Relaxed surfaces of Nd2ZnPtO6 (P21/c)

Miller indices refer to the conventional cell with roughly a = 5.5 Å, b = 5.8 Å, c = 9.6 Å, beta = 124.7°. A slab's termination, or an adsorbate's site, needn't be the most stable one. Unless it was free, the lattice is the bulk crystal's, which may come from another functional.

A (11-3) slab with O2H added as an adsorbate (1 H, 12 Nd, 38 O, 6 Pt and 6 Zn atoms, net moment 1 μB), relaxed in r2SCAN with the first 20 atoms held:
63
Lattice="7.9486 0 0 0.4253 11.1429 0 0 0 23.4538" pbc="T T F"
O 3.899 1.964 6.689
O 7.944 3.709 6.674
O 4.102 7.427 6.695
O 0.568 9.362 6.799
O 6.013 0.308 7.18
Nd 6.064 2.722 7.499
Nd 1.891 2.771 7.595
Zn 8.109 5.406 7.631
Pt 4.091 0.275 7.703
O 2.333 5.172 7.737
Pt 4.3 5.795 7.72
Nd 6.587 8.542 7.771
Nd 2.455 8.628 7.835
Zn 8.357 11.043 7.774
O 6.286 6.233 7.87
O 2.049 0.197 8.102
O 4.643 9.589 8.689
O 7.714 1.706 8.834
O 0.774 7.243 8.815
O 4.715 4.069 8.887
O 4.401 1.09 9.441
O 7.758 9.936 9.379
O 7.932 4.551 9.488
O 4.054 6.655 9.46
O 2.166 2.867 9.906
Nd 2.136 5.391 10.196
O 2.391 8.964 10.314
Nd 6 5.472 10.421
Nd 2.371 0.148 10.513
Pt 0.222 2.829 10.473
Zn 4.192 2.845 10.495
Pt 0.436 8.405 10.498
Zn 4.421 8.403 10.499
O 6.435 7.834 10.666
Nd 6.286 0.264 10.77
O 6.22 2.795 11.04
O 0.469 1.093 11.446
O 4.781 10.17 11.51
O 3.914 4.502 11.573
O 1.081 6.873 11.597
O 3.649 1.55 12.056
O 0.677 3.973 12.108
O 8.046 9.571 12.201
O 4.156 7.291 12.265
O 6.354 5.505 12.82
O 2.62 10.567 13.112
O 6.041 0.622 13.186
Zn 0.479 5.752 13.167
Nd 6.358 8.098 13.206
Nd 2.195 8.249 13.231
Pt 4.579 11.083 13.24
Zn 0.372 0.285 13.295
Pt 4.331 5.491 13.27
Nd 2.396 3.012 13.428
Nd 6.56 2.964 13.366
O 2.373 5.375 13.793
O 0.509 1.965 14.246
O 4.537 3.733 14.212
O 0.3 7.394 14.198
O 4.986 9.662 14.37
O 4.725 6.627 14.864
H 2.899 6.46 15.34
O 3.479 7.252 15.289

A (11-3) slab (12 Nd, 36 O, 6 Pt and 6 Zn atoms), relaxed in r2SCAN with the first 20 atoms held:
60
Lattice="7.9486 0 0 0.4253 11.1429 0 0 0 23.4538" pbc="T T F"
O 3.899 1.964 6.689
O 7.944 3.709 6.674
O 4.102 7.427 6.695
O 0.568 9.362 6.799
O 6.013 0.308 7.18
Nd 6.064 2.722 7.499
Nd 1.891 2.771 7.595
Zn 8.109 5.406 7.631
Pt 4.091 0.275 7.703
O 2.333 5.172 7.737
Pt 4.3 5.795 7.72
Nd 6.587 8.542 7.771
Nd 2.455 8.628 7.835
Zn 8.357 11.043 7.774
O 6.286 6.233 7.87
O 2.049 0.197 8.102
O 4.643 9.589 8.689
O 7.714 1.706 8.834
O 0.774 7.243 8.815
O 4.715 4.069 8.887
O 7.765 9.953 9.377
O 4.371 1.074 9.452
O 7.933 4.551 9.48
O 4.051 6.659 9.455
O 2.164 2.898 9.922
Nd 2.117 5.419 10.178
O 2.384 8.956 10.345
Nd 6.031 5.505 10.416
Nd 2.34 0.16 10.544
Pt 0.211 2.834 10.48
Zn 4.185 2.832 10.479
Pt 0.425 8.405 10.479
Zn 4.399 8.404 10.48
O 6.416 7.853 10.614
Nd 6.256 0.247 10.782
O 6.208 2.768 11.037
O 0.439 1.117 11.48
O 3.998 4.589 11.51
O 4.748 10.149 11.503
O 1.033 6.857 11.583
O 3.658 1.596 12.072
O 0.658 3.96 12.126
O 8.025 9.568 12.145
O 4.156 7.219 12.27
O 6.324 5.469 12.856
Nd 6.346 8.181 13.123
O 2.513 10.574 13.089
O 6.041 0.495 13.223
Zn 0.442 5.766 13.185
Nd 2.212 8.265 13.189
Pt 4.5 11.013 13.239
Zn 0.263 0.255 13.326
Pt 4.284 5.39 13.257
Nd 6.484 2.892 13.364
Nd 2.31 2.946 13.459
O 2.362 5.358 13.778
O 8.231 7.445 14.161
O 0.431 1.954 14.284
O 4.476 3.7 14.27
O 4.698 9.382 14.264
